Relaxed structures: amorphous Ge28Se49Te23

A learned potential made each cell by melting and quenching, and DFT then relaxed it at 0 K.

A cell of the glass, with its volume free (Ge28Se49Te23), relaxed in r2SCAN+rVV10:
100
Lattice="14.798 0 0 0 14.798 0 0 0 14.798" pbc="T T T"
Se 14.291 3.123 0.221
Te 6.013 3.753 0.28
Ge 2.998 8.77 0.288
Te 1.411 1.61 1.044
Se 0.77 8.309 1.028
Se 7.943 0.215 1.346
Se 10.613 3.127 1.388
Te 7.935 5.405 1.409
Te 6.781 7.871 1.423
Se 10.699 11.499 1.436
Ge 11.791 13.563 1.895
Te 3.907 13.891 2.075
Te 3.922 10.058 2.288
Te 14.113 12.539 2.538
Ge 9.392 1.536 2.735
Se 10.447 6.836 2.69
Ge 6.132 0.194 2.926
Te 2.309 3.331 3.014
Ge 11.334 4.662 3.11
Se 13.724 4.851 3.117
Te 3.774 5.892 3.089
Te 12.327 10.424 3.097
Te 5.609 2.706 3.441
Se 10.9 14.792 3.769
Te 5.593 8.173 3.963
Se 8.839 9.789 4.275
Te 0.352 7.725 4.532
Te 13.936 1.02 4.553
Te 8.158 2.723 4.659
Ge 9.249 7.472 4.711
Se 6.992 13.687 4.753
Ge 13.44 3.53 5.098
Se 7.274 6.365 5.222
Se 1.597 1.183 5.283
Se 11.031 3.81 5.291
Te 2.096 9.653 5.393
Te 3.633 5.023 5.683
Se 3.477 12.717 5.832
Se 11.409 11.931 6.106
Ge 1.288 6.05 6.265
Se 10.867 7.738 6.426
Ge 10.014 9.993 6.352
Se 14.411 12.847 6.5
Ge 5.38 14.015 6.458
Ge 1.637 14.029 6.646
Se 4.881 1.514 6.72
Se 14.389 4.561 7.003
Ge 1.093 9.191 7.762
Se 13.521 9.418 7.756
Se 9.837 14.712 7.921
Se 6.51 12.921 8.226
Se 13.436 1.539 8.261
Ge 10.732 12.523 8.332
Se 1.673 7.008 8.427
Ge 14.253 11.53 8.527
Se 2.359 3.389 8.572
Ge 3.689 1.499 8.764
Te 9.22 10.425 8.794
Se 11.162 4.595 8.864
Se 2.043 14.493 9.005
Se 1.572 10.89 9.398
Se 7.948 2.716 9.468
Ge 0.682 1.836 9.61
Se 7.85 6.381 9.683
Ge 12.287 2.762 9.901
Ge 9.271 0.828 10.027
Te 12.629 12.691 10.169
Ge 9.231 4.551 10.26
Ge 6.095 13.814 10.398
Se 4.195 6.399 10.647
Se 11.803 7.631 10.813
Te 4.87 1.206 11.031
Se 13.819 4.26 11.144
Se 5.16 11.766 11.106
Se 11.118 1.368 11.42
Se 8.169 14.158 11.548
Ge 6.392 6.323 11.599
Se 0.866 7.299 11.896
Te 9.913 11.244 11.933
Se 0.045 0.699 12.036
Ge 11.957 5.728 12.207
Se 2.596 3.614 12.546
Ge 2.779 6.023 12.548
Se 6.292 8.55 12.475
Se 6.748 4.186 12.613
Se 9.85 4.68 12.57
Ge 11.329 9.18 12.594
Ge 0.332 2.948 12.852
Se 3.014 10.253 13.231
Ge 8.181 9.764 13.258
Se 13.397 9.997 13.387
Ge 4.908 11.744 13.481
Ge 14.416 7.907 13.834
Te 14.269 13.965 14.11
Te 4.095 14.151 14.164
Se 9.829 8.369 14.292
Se 12.749 6.254 14.384
Se 3.906 6.594 14.568
Se 11.884 14.765 14.646
Se 6.959 11.333 14.656

A cell of the glass, with its volume free (Ge28Se49Te23), relaxed in r2SCAN+rVV10:
100
Lattice="14.7322 0 0 0 14.7322 0 0 0 14.7322" pbc="T T T"
Te 6.94 4.954 0.066
Se 1.335 3.617 0.47
Ge 3.984 6.33 0.475
Se 8.552 8.614 0.48
Te 6.13 14.705 0.746
Te 1.339 7.707 0.817
Se 13.147 0.947 0.986
Te 1.402 12.081 1.044
Te 2.4 14.631 1.017
Te 4.89 10.358 1.071
Se 9.448 2.228 1.193
Se 12.818 4.97 1.241
Te 13.382 12.047 1.418
Te 8.365 12.881 1.498
Ge 14.088 2.997 1.6
Ge 7.406 6.955 1.698
Se 10.594 11.213 1.701
Te 5.503 3.521 1.964
Te 5.004 7.908 2.533
Ge 4.405 14.119 2.673
Te 7.667 1.967 2.916
Se 11.627 8.14 3.282
Te 4.613 11.699 3.527
Se 8.503 5.967 3.552
Se 11.345 0.477 3.716
Se 0.236 6.486 3.684
Ge 10.498 10.167 3.805
Se 0.127 2.611 3.885
Se 0.946 10.145 3.947
Ge 13.87 11.76 3.967
Se 3.611 4.96 4.301
Se 8.196 9.917 4.393
Ge 13.411 0.744 4.793
Te 4.657 0.907 4.779
Se 0.345 13.765 4.768
Ge 14.206 4.729 5.09
Ge 8.115 7.661 5.189
Se 11.881 4.782 5.264
Ge 0.478 8.245 5.316
Ge 11.722 7.173 5.44
Te 11.833 11.608 5.55
Ge 5.725 4.874 5.805
Se 6.781 14.555 5.864
Ge 10.55 0.765 5.993
Se 9.178 2.721 6.028
Ge 2.629 5.579 6.334
Se 6.092 7.372 6.253
Se 2.422 7.953 6.598
Se 9.808 7.305 6.838
Se 13.401 8.094 6.835
Se 12.686 1.425 6.922
Se 0.622 4.45 7.079
Se 4.941 11.24 7.065
Se 9.518 13.769 7.094
Ge 13.895 13.054 7.628
Ge 5.718 13.412 7.684
Se 4.21 4.851 7.843
Te 0.926 11.054 7.784
Ge 8.821 2.509 8.343
Se 3.611 14.351 8.332
Se 6.47 2.246 8.479
Ge 3.168 12.001 8.485
Se 10.741 10.028 8.704
Se 0.277 0.056 9.099
Se 10.078 0.87 9.567
Se 9.49 4.422 9.604
Te 11.857 12.138 9.608
Se 7.09 13.312 9.646
Se 7.108 9.417 9.703
Se 2.461 7.059 10.218
Se 13.957 8.75 10.191
Te 6.412 5.781 10.489
Ge 9.318 9.571 10.622
Ge 6.098 11.387 10.607
Ge 6.192 3.155 10.656
Se 3.743 11.14 10.654
Te 3.725 2.502 11.066
Ge 9.774 2.63 11.191
Ge 13.369 10.792 11.306
Ge 14.522 14.187 11.28
Se 9.955 7.443 11.525
Ge 4.133 6.232 11.705
Ge 0.714 7.695 11.708
Se 0.626 12.019 11.8
Se 12.248 14.242 12.155
Se 7.654 2.239 12.294
Se 14.126 5.84 12.454
Se 0.627 1.272 12.594
Te 9.738 11.25 12.625
Se 3.503 4.259 12.909
Te 7.805 7.465 12.933
Se 6.586 11.408 12.94
Te 11.397 3.368 13.101
Se 12.018 10.242 13.193
Ge 13.085 1.373 13.341
Se 4.524 7.886 13.377
Se 1.035 9.22 13.522
Te 4.637 13.003 13.754
Te 9.617 14.638 14.579
Ge 0.033 5.572 14.684

A cell of the glass, with its volume free (Ge28Se49Te23), relaxed in r2SCAN+rVV10:
100
Lattice="14.6472 0 0 0 14.6472 0 0 0 14.6472" pbc="T T T"
Ge 4.511 1.371 0.028
Se 8.717 5.128 0.14
Se 10.889 8.167 0.066
Ge 2.979 9.051 0.518
Se 4.739 13.692 0.621
Ge 6.52 4.44 0.753
Se 1.138 13.966 0.809
Se 2.888 2.855 0.938
Ge 12.605 6.873 1.111
Ge 11.071 10.292 1.099
Se 1.24 10.503 1.319
Se 8.99 11.369 1.513
Se 11.986 14.112 1.703
Se 7.028 8.297 1.875
Se 8.408 0.05 2.013
Se 3.223 7.456 2.378
Se 11.639 5.196 2.508
Ge 14.148 14.338 2.59
Se 14.062 7.856 2.723
Ge 2.208 12.742 2.776
Se 5.944 4.682 3.011
Ge 2.322 1.963 3.095
Ge 10.362 0.12 3.345
Se 14.572 1.92 3.269
Se 11.899 10.3 3.33
Te 8.606 3.564 3.622
Ge 5.812 7.17 3.633
Se 3.488 0.03 3.715
Te 8.775 7.741 3.657
Te 4.222 11.198 3.68
Te 7.084 1.292 3.786
Ge 9.756 11.217 3.767
Se 0.202 12.665 4.127
Se 10.9 2.215 4.236
Ge 12.848 6.405 4.182
Te 2.637 9.109 4.255
Se 2.902 3.69 4.62
Se 8.423 9.801 5.133
Se 9.978 13.165 5.095
Se 14.51 5.044 5.183
Se 11.397 7.351 5.854
Se 6.55 12.969 5.866
Te 4.162 2.207 6.342
Te 10.805 4.937 6.476
Se 2.8 12.431 6.797
Se 12.493 14.259 6.792
Se 8.913 1.479 6.886
Se 2.977 6.078 7.107
Se 5.451 9.215 7.1
Te 0.282 9.768 7.214
Te 0.002 0.863 7.419
Te 13.316 4.312 7.361
Se 6.751 4.984 7.449
Ge 7.512 14.365 7.543
Ge 4.982 12.739 7.671
Ge 4.482 4.347 7.836
Ge 10.674 0.427 8.194
Ge 3.944 7.883 8.336
Te 12.608 10.012 8.61
Se 5.477 0.2 8.749
Te 1.499 13.551 8.683
Se 8.742 7.8 8.891
Te 9.202 13.039 9.062
Te 5.944 10.796 9.171
Ge 7.057 6.218 9.43
Te 1.964 9.248 9.424
Te 1.965 2.431 9.543
Te 11.06 2.265 9.944
Se 4.145 3.669 10.094
Te 13.066 12.296 10.229
Se 5.038 7.123 10.321
Te 0.628 6.269 10.43
Te 14.497 3.591 10.957
Se 10.202 10.24 11.006
Ge 8.154 0.125 11.11
Se 7.844 4.711 11.101
Ge 9.634 7.96 11.096
Se 11.221 6.225 11.533
Te 6.771 12.488 11.897
Ge 13.43 7.005 12.131
Ge 3.923 9.616 12.073
Ge 12.234 10.71 12.134
Te 2.522 12.082 12.077
Ge 11.58 1.055 12.218
Se 13.782 0.176 12.318
Se 3.934 1.051 12.386
Se 14.057 9.255 12.513
Se 7.865 8.292 12.645
Se 9.872 14.189 12.78
Ge 4.567 13.463 12.885
Ge 7.393 6.022 13.039
Se 2.354 7.974 13.205
Ge 14.254 2.354 13.593
Se 11.85 2.96 13.573
Se 5.198 5.756 13.915
Ge 0.462 11.901 14.015
Se 13.995 5.822 14.142
Se 12.026 11.872 14.21
Te 5.185 10.172 14.476
Se 6.714 2.222 14.642

A cell of the glass, with its volume free (Ge28Se49Te23), relaxed in r2SCAN+rVV10:
100
Lattice="14.8677 0 0 0 14.8677 0 0 0 14.8677" pbc="T T T"
Ge 13.432 6.128 0.511
Te 3.026 14.358 0.692
Ge 10.754 7.677 0.863
Ge 12.449 14.462 0.878
Se 5.354 5.963 1.008
Se 5.328 2.322 1.141
Se 8.73 3.648 1.088
Se 6.493 9.656 1.524
Ge 1.705 4.226 1.636
Se 0.584 6.326 1.692
Se 11.135 1.301 1.83
Se 11.508 5.665 1.841
Ge 9.092 0.075 1.939
Ge 6.596 4.143 2.013
Se 0.857 2.183 2.506
Se 5.532 12.953 2.507
Ge 6.017 7.612 2.61
Se 10.084 9.18 2.555
Se 9.086 12.699 2.728
Te 13.333 12.784 2.695
Ge 3.544 14.009 3.234
Te 3.506 4.975 3.352
Se 7.851 1.074 3.703
Se 7.989 6.787 3.694
Se 13.181 3.801 3.989
Ge 7.25 13.66 3.977
Se 4.208 8.077 4.08
Se 13.475 9.157 4.278
Ge 11.236 8.366 4.504
Se 3.982 1.048 4.628
Te 6.979 4.603 4.56
Ge 0.416 2.992 4.702
Se 2.091 12.838 4.705
Te 12.063 14.018 4.9
Te 5.4 10.173 5.103
Se 1.869 4.767 5.343
Se 10.584 6.27 5.487
Te 14.757 7.736 5.94
Ge 12.045 4.375 5.968
Ge 2.41 14.801 6.042
Te 9.831 9.873 6.124
Ge 11.237 12.02 6.308
Te 10.033 2.791 6.473
Te 6.995 13.037 6.48
Te 0.28 1.275 6.647
Te 4.172 10.295 7.524
Te 7.122 0.716 7.57
Te 13.549 11.485 7.62
Se 13.563 4.264 7.741
Te 6.779 5.296 7.806
Se 3.695 3.033 7.863
Se 11.285 1.308 8.127
Ge 13.705 8.844 8.085
Se 3.302 14.016 8.146
Se 10.093 12.93 8.221
Ge 4.704 0.996 8.643
Se 1.713 6.039 8.734
Te 11.658 7.428 8.725
Te 4.735 7.96 8.837
Te 7.504 7.711 8.965
Se 7.71 3.443 9.259
Ge 11.91 12.24 9.607
Te 12.128 3.138 9.718
Ge 2.798 4.165 9.767
Se 0.329 9.192 9.907
Se 7.175 10.946 10.215
Ge 0.387 6.908 10.536
Se 13.018 14.024 10.662
Se 4.966 1.024 11.011
Se 1.115 3.016 10.99
Ge 6.041 3.137 10.996
Te 12.761 6.263 11.014
Se 3.35 10.439 10.963
Se 4.519 4.957 11.202
Te 11.258 10.36 11.277
Se 9.101 13.819 11.271
Ge 8.98 11.496 11.696
Ge 5.531 10.451 11.884
Ge 11.208 14.56 12.173
Se 10.925 1.945 12.303
Se 1.789 13.783 12.274
Se 1.593 6.735 12.553
Se 7.548 3.498 12.764
Se 5.908 8.279 12.765
Ge 1.018 4.444 12.911
Ge 2.955 11.814 12.891
Se 5.228 12.118 13.55
Te 13.399 4.193 13.655
Se 8.523 11.134 14.017
Se 11.427 13.082 14.121
Se 8.98 7.157 14.241
Ge 7.511 8.999 14.338
Se 2.642 3.605 14.411
Ge 0.737 13.874 14.426
Se 14.097 0.802 14.498
Te 14.438 11.544 14.525
Se 12.765 8.272 14.579
Se 8.077 14.822 14.643
Ge 7.33 2.174 14.71
Se 1.925 10.551 14.655

A cell of the glass, with its volume free (Ge28Se49Te23), relaxed in r2SCAN+rVV10:
100
Lattice="14.7327 0 0 0 14.7327 0 0 0 14.7327" pbc="T T T"
Se 5.428 1.106 0.131
Te 12.938 6.493 0.559
Se 2.28 10.721 0.69
Te 7.182 8.803 1.029
Se 1.859 14.477 1.109
Te 13.636 13.082 1.246
Se 11.556 11.615 1.326
Ge 0.709 9.057 1.351
Ge 7.636 11.594 1.424
Ge 3.639 1.193 1.678
Se 3.263 3.528 1.777
Se 1.777 6.955 1.818
Se 14.546 3.649 1.967
Te 11.88 3.843 2.009
Se 5.219 12.603 1.954
Ge 3.204 11.332 2.789
Te 5.428 6.044 2.914
Te 8.859 4.205 3.034
Ge 8.35 6.95 3.265
Se 7.855 0.109 3.424
Se 14.313 9.487 3.371
Ge 14.344 11.867 3.429
Ge 10.773 12.522 3.391
Ge 3.282 7.476 3.633
Se 10.184 0.089 3.718
Se 4.406 9.577 3.845
Se 8.691 11.221 3.808
Se 4.176 0.725 3.937
Se 10.987 7.526 3.929
Ge 3.804 3.066 4.065
Ge 11.756 5.229 4.229
Ge 14.704 3.483 4.308
Se 1.753 12.583 4.261
Se 13.67 1.403 4.744
Se 12.562 12.368 4.99
Ge 7.435 13.1 5.018
Te 5.684 4.428 5.181
Se 10.01 4.05 5.321
Se 13.819 5.487 5.264
Se 2.028 3.711 5.471
Te 5.081 12.515 5.547
Se 7.668 7.25 5.621
Te 2.51 6.841 6.049
Ge 9.893 7.76 6.103
Se 8.905 13.351 6.848
Se 13.694 9.532 6.858
Se 10.057 9.977 6.89
Ge 13.833 1.144 7.126
Te 2.893 9.29 7.28
Se 11.742 0.103 7.612
Se 8.553 2.182 7.682
Se 11.145 6.671 7.826
Se 5.069 2.77 7.86
Se 6.111 10.637 7.893
Te 0.526 13.948 7.996
Te 2.888 0.904 8.124
Se 14.17 3.274 8.107
Ge 11.804 8.975 8.172
Ge 0.628 9.086 8.465
Ge 7.441 12.524 8.527
Ge 10.42 1.459 8.991
Ge 6.717 1.633 9.045
Se 5.491 6.701 9.133
Se 14.527 6.93 9.082
Ge 1.475 2.737 9.289
Te 7.996 7.217 9.31
Se 2.925 4.65 9.441
Se 5.944 14.115 9.407
Ge 7.213 9.717 9.812
Te 13.124 11.82 9.82
Se 0.669 10.752 10.204
Se 8.783 11.461 10.205
Se 11.887 9.633 10.441
Te 11.151 3.43 10.541
Ge 1.389 6.05 10.581
Se 9.702 14.718 10.729
Se 6.913 2.671 11.201
Ge 4.785 7.508 11.258
Se 2.475 8.028 11.384
Ge 0.704 2.654 11.614
Ge 9.157 2.086 11.737
Se 5.868 9.558 11.789
Se 10.802 6.62 11.868
Te 13.359 1.138 11.993
Se 0.112 4.887 12.233
Te 8.208 6.222 12.196
Se 0.179 13.792 12.314
Se 3.615 12.967 12.784
Se 2.641 2.106 12.906
Se 7.166 13.028 13.018
Te 5.166 5.878 13.309
Ge 2.04 14.626 13.46
Te 14.024 8.779 13.955
Ge 10.629 6.96 14.221
Te 9.256 1.829 14.333
Te 9.453 9.429 14.298
Te 9.249 13.791 14.289
Ge 5.278 13.536 14.364
Se 8.991 5.299 14.669
Te 4.527 8.173 14.724

A cell of the glass, with its volume free (Ge28Se49Te23), relaxed in r2SCAN+rVV10:
100
Lattice="14.6979 0 0 0 14.6979 0 0 0 14.6979" pbc="T T T"
Ge 5.62 3.989 0.045
Se 13.786 13.43 0.033
Te 7.78 12.83 0.297
Te 5.487 14.316 0.329
Se 8.418 9.245 0.613
Se 12.279 8.082 0.659
Te 9.654 5.285 0.982
Se 3.6 3.524 1.246
Se 12.315 2.102 1.384
Ge 10.553 9.438 1.617
Ge 7.244 4.818 1.68
Ge 13.661 4.045 1.817
Se 1.777 6.855 1.769
Se 2.032 10.706 1.765
Se 11.093 11.704 2.033
Te 5.85 7.089 2.102
Ge 3.615 5.528 2.557
Te 5.438 10.787 2.742
Te 9.026 0.424 2.786
Te 5.21 0.311 2.938
Te 0.971 0.802 2.98
Ge 12.567 7.615 2.975
Te 10.538 2.742 3.15
Se 0.874 3.424 3.058
Ge 1.635 8.807 3.188
Se 12.763 5.359 3.646
Se 7.145 3.581 3.71
Te 1.632 12.355 3.708
Se 10.525 8.512 3.812
Ge 4.237 12.772 3.851
Se 14.101 9.077 4.049
Te 7.798 11.495 4.145
Se 12.117 13.982 4.369
Te 6.65 7.524 4.68
Se 2.59 1.089 4.925
Se 3.593 4.869 4.859
Se 2.913 8.769 5.129
Ge 5.975 5.075 5.152
Te 10.868 12.06 5.498
Te 8.391 1 5.573
Ge 1.467 6.915 5.947
Se 13.702 2.353 6.137
Se 4.543 12.772 6.203
Ge 12.844 0.158 6.451
Ge 6.688 11.747 6.537
Ge 0.975 1.188 6.717
Ge 9.594 13.844 6.898
Te 12.352 7.741 6.995
Se 0.14 13.697 7.087
Se 6.866 4.904 7.314
Se 5.236 1.069 7.467
Se 0.028 8.392 7.762
Se 5.672 9.95 7.767
Se 9.052 8.255 7.981
Se 10.585 4.364 8.127
Te 3.094 6.467 8.067
Se 11.322 0.045 8.277
Se 8.049 12.676 8.27
Ge 6.146 2.97 8.555
Se 1.763 2.222 8.714
Ge 12.066 6.03 8.94
Ge 3.511 0.674 9.13
Se 14.072 4.788 9.101
Se 2.726 13.106 9.187
Ge 0.865 6.624 9.263
Ge 7.269 9.132 9.3
Se 11.968 10.726 9.253
Se 8.057 1.951 9.572
Ge 10.377 9.073 9.792
Ge 9.479 3.777 10.142
Se 4.66 3.876 10.176
Se 2.476 10.045 10.226
Se 5.715 7.9 10.646
Se 13.879 13.237 10.829
Se 8.114 5.618 10.871
Se 11.409 7.195 10.916
Se 8.614 10.096 11.037
Ge 11.602 12.353 10.993
Se 9.998 13.984 11.028
Se 4.282 0.78 11.376
Ge 3.614 13.193 11.367
Ge 4.516 9.786 11.464
Se 0.84 6.808 11.622
Se 5.619 11.883 11.564
Ge 6.312 4.369 11.79
Te 12.369 1.348 11.928
Ge 1.552 9.014 12.149
Te 10.689 3.448 12.388
Ge 0.011 12.296 12.828
Se 14.236 9.954 12.903
Se 11.204 11.035 12.996
Te 0.036 2.631 13.135
Se 5.043 5.738 13.249
Se 6.78 2.539 13.255
Se 2.26 12.859 13.321
Te 8.789 7.221 13.795
Te 3.589 9.042 13.767
Te 13.997 5.036 14.117
Te 9.795 0.057 14.467
Ge 11.516 12.72 14.621
